Relaxed surfaces of BaRuIrB2 (C2/c)

Miller indices refer to the conventional cell with roughly a = 6.4 Å, b = 10.6 Å, c = 5.7 Å, beta = 123.8°. A slab's termination, or an adsorbate's site, needn't be the most stable one. Unless it was free, the lattice is the bulk crystal's, which may come from another functional.

A (110) slab with Ba2 beyond the crystal's formula (B8Ba6Ir4Ru4), relaxed in r2SCAN:
22
Lattice="5.7998 0 0 -1.8096 5.9003 0 0 0 26.3385" pbc="T T F"
Ba 3.507 2.371 7.982
Ba 0.417 4.836 9.021
B 0.612 1.529 9.603
Ir 3.278 5.892 9.718
B 3.564 4.012 10.55
Ru 2.207 2.358 10.697
Ru -0.717 2.544 10.847
B 3.703 0.867 11.039
Ir 2.168 4.864 12.047
B 0.843 3.241 12.167
Ba 1.078 0.11 12.592
Ba 3.979 2.431 13.747
B 2.405 5.201 14.171
Ir 1.08 3.578 14.291
B 1.354 1.674 15.3
Ru 3.965 5.898 15.491
Ru 2.85 0.183 15.641
B -0.316 4.429 15.788
Ir -0.03 2.549 16.621
B 4.445 1.012 16.735
Ba 2.831 3.606 17.317
Ba 1.55 0.17 18.356

A (110) slab with Ba6 beyond the crystal's formula (B16Ba14Ir8Ru8), relaxed in r2SCAN:
46
Lattice="5.7998 0 0 2.1807 11.8006 0 0 0 33.3773" pbc="T T F"
Ba 5.68 0.265 9.875
Ba 3.313 2.804 11.474
Ba 1.779 8.188 11.472
Ba 4.511 10.733 12.55
Ba 6.172 4.864 12.558
B 0.624 1.542 13.066
B 4.603 7.433 13.148
Ir 5.119 0.001 13.172
Ir 3.28 5.891 13.272
B 7.569 9.918 14.031
B 3.57 4.021 14.136
Ru 2.202 2.364 14.2
Ru 6.205 8.261 14.23
Ru 5.086 2.532 14.337
Ru 3.278 8.447 14.386
B 3.721 0.876 14.536
B 1.896 6.781 14.589
Ir 6.166 10.769 15.55
Ir 2.16 4.868 15.579
B 0.836 3.231 15.673
B 4.85 9.131 15.7
Ba 1.085 0.101 16.086
Ba 5.07 6.013 16.136
Ba 3.977 2.428 17.241
Ba 2.163 8.34 17.291
B 2.412 5.211 17.705
B 6.379 11.111 17.677
Ir 1.088 3.574 17.798
Ir 5.062 9.473 17.827
B 1.352 1.661 18.788
B 5.326 7.566 18.842
Ru 3.961 5.909 19.04
Ru 7.951 11.795 18.992
Ru 2.843 0.18 19.147
B 5.478 4.421 19.241
Ru 6.846 6.078 19.178
B 3.659 10.324 19.347
Ir 5.767 2.55 20.105
B 4.445 1.009 20.23
Ir 3.929 8.44 20.205
B 2.624 6.899 20.312
Ba 2.875 3.578 20.82
Ba 6.718 9.509 20.828
Ba 1.469 0.253 21.905
Ba 5.734 5.637 21.903
Ba 3.367 8.176 23.502

A (110) slab with Ba6Ir2 beyond the crystal's formula (B16Ba14Ir10Ru8), relaxed in r2SCAN:
48
Lattice="6.1716 0 0 -2.7704 11.0898 0 0 0 33.3773" pbc="T T F"
Ba 3.214 11.02 9.056
Ir -1.406 10.257 11.074
Ba -1.493 7.126 11.331
Ba 2.987 1.699 11.4
Ba 1.636 9.254 12.444
Ba 0.033 3.758 12.545
B -1.462 9.965 13.086
Ir 0.182 0.689 13.185
B 2.992 4.512 13.162
Ir 1.927 6.232 13.266
B 4.488 0.963 14.065
B 0.026 6.522 14.054
Ru 3.309 2.744 14.242
Ru -1.156 8.255 14.281
Ru 4.359 5.468 14.389
Ru -0.142 11.022 14.354
B 1.432 1.716 14.537
B 3.157 7.273 14.597
Ir -0.453 2.047 15.552
Ir 1.257 7.592 15.585
B 4.534 3.79 15.714
B 0.061 9.339 15.699
Ba 1.483 4.481 16.126
Ba 3.175 10.034 16.065
Ba 2.865 1.029 17.251
Ba -1.598 6.565 17.312
B -0.186 1.72 17.664
B 1.516 7.26 17.678
Ir 4.801 3.462 17.825
Ir 0.32 9.007 17.792
B 2.916 3.794 18.841
B -1.58 9.326 18.78
Ru 6.16 0.042 18.988
Ru 1.719 5.577 19.023
Ru 1.039 2.766 19.135
Ru 2.733 8.344 19.096
B -0.14 4.547 19.313
B 1.551 10.077 19.323
Ir -0.35 10.367 20.111
B 1.356 0.997 20.215
Ir 4.166 4.821 20.193
B 3.039 6.634 20.291
Ba 4.314 1.751 20.833
Ba -0.058 7.345 20.933
Ba 1.361 3.811 21.977
Ba 3.07 9.473 22.046
Ir 2.983 6.342 22.303
Ba 4.535 5.58 24.321

A (110) slab with Ba4 beyond the crystal's formula (B8Ba8Ir4Ru4), relaxed in r2SCAN:
24
Lattice="5.7998 0 0 -1.8096 5.9003 0 0 0 33.3773" pbc="T T F"
Ba 5.702 0.22 9.738
Ba 3.312 2.516 11.544
Ba 0.441 4.807 12.583
B 0.601 1.522 13.114
Ir 3.291 5.885 13.185
B 3.561 4.018 14.101
Ru 2.187 2.351 14.233
Ru -0.727 2.526 14.373
B 3.717 0.866 14.557
Ir 2.168 4.867 15.558
B 0.833 3.23 15.697
Ba 1.081 0.11 16.115
Ba 3.977 2.431 17.262
B 2.415 5.212 17.68
Ir 1.08 3.575 17.819
B 1.34 1.675 18.82
Ru 5.785 0.015 19.005
Ru 2.87 0.19 19.144
B -0.313 4.424 19.276
Ir -0.043 2.556 20.193
B 4.457 1.019 20.264
Ba 2.807 3.634 20.794
Ba 1.746 0.025 21.833
Ba -0.644 2.321 23.639

A (110) slab with Ba2 beyond the crystal's formula (B24Ba14Ir12Ru12), relaxed in r2SCAN:
62
Lattice="5.7998 0 0 2.1807 11.8006 0 0 0 31.0245" pbc="T T F"
Ba 1.754 8.274 8.018
Ba 6.159 4.601 8.842
Ba 4.526 11.046 8.861
B 4.647 7.44 9.598
B 0.644 1.533 9.684
Ir 3.279 5.928 9.744
Ir 5.121 0.006 9.786
B 3.557 4.016 10.502
B 7.623 9.946 10.568
Ru 2.241 2.388 10.702
Ru 6.229 8.295 10.688
Ru 5.108 2.571 10.848
Ru 3.316 8.468 10.842
B 1.903 6.785 11.041
B 3.726 0.906 11.071
Ir 2.156 4.865 12.039
Ir 6.152 10.765 12.069
B 0.877 3.192 12.176
B 4.851 9.138 12.164
Ba 1.093 0.107 12.595
Ba 5.081 5.993 12.562
Ba 2.176 8.356 13.747
Ba 3.978 2.462 13.755
B 2.404 5.265 14.113
B 6.393 11.163 14.138
Ir 1.081 3.557 14.301
Ir 5.063 9.454 14.297
B 1.323 1.671 15.297
B 5.309 7.57 15.271
Ru 5.786 0.031 15.479
Ru 3.978 5.935 15.457
Ru 6.881 6.096 15.545
Ru 2.89 0.192 15.567
B 5.544 4.456 15.728
B 3.739 10.357 15.753
Ir 5.786 2.569 16.723
Ir 3.984 8.473 16.728
B 4.463 0.862 16.911
B 2.655 6.764 16.887
Ba 2.889 3.664 17.27
Ba 6.872 9.571 17.278
Ba 5.774 6.019 18.429
Ba 1.786 0.133 18.463
B 5.99 2.934 18.848
B 4.197 8.789 18.86
Ir 4.711 1.261 18.985
Ir 2.896 7.162 18.955
B 3.141 5.221 19.954
B 7.145 11.142 19.983
Ru 1.759 3.555 20.176
Ru 5.732 9.459 20.183
Ru 4.626 3.739 20.322
Ru 2.819 9.632 20.337
B 3.31 2.11 20.523
B 7.224 7.981 20.457
Ir 1.746 6.121 21.238
Ir 3.588 0.199 21.28
B 6.224 4.594 21.341
B 4.401 10.487 21.426
Ba 0.708 1.525 22.183
Ba 4.522 6.882 22.164
Ba 7.294 9.654 23.007
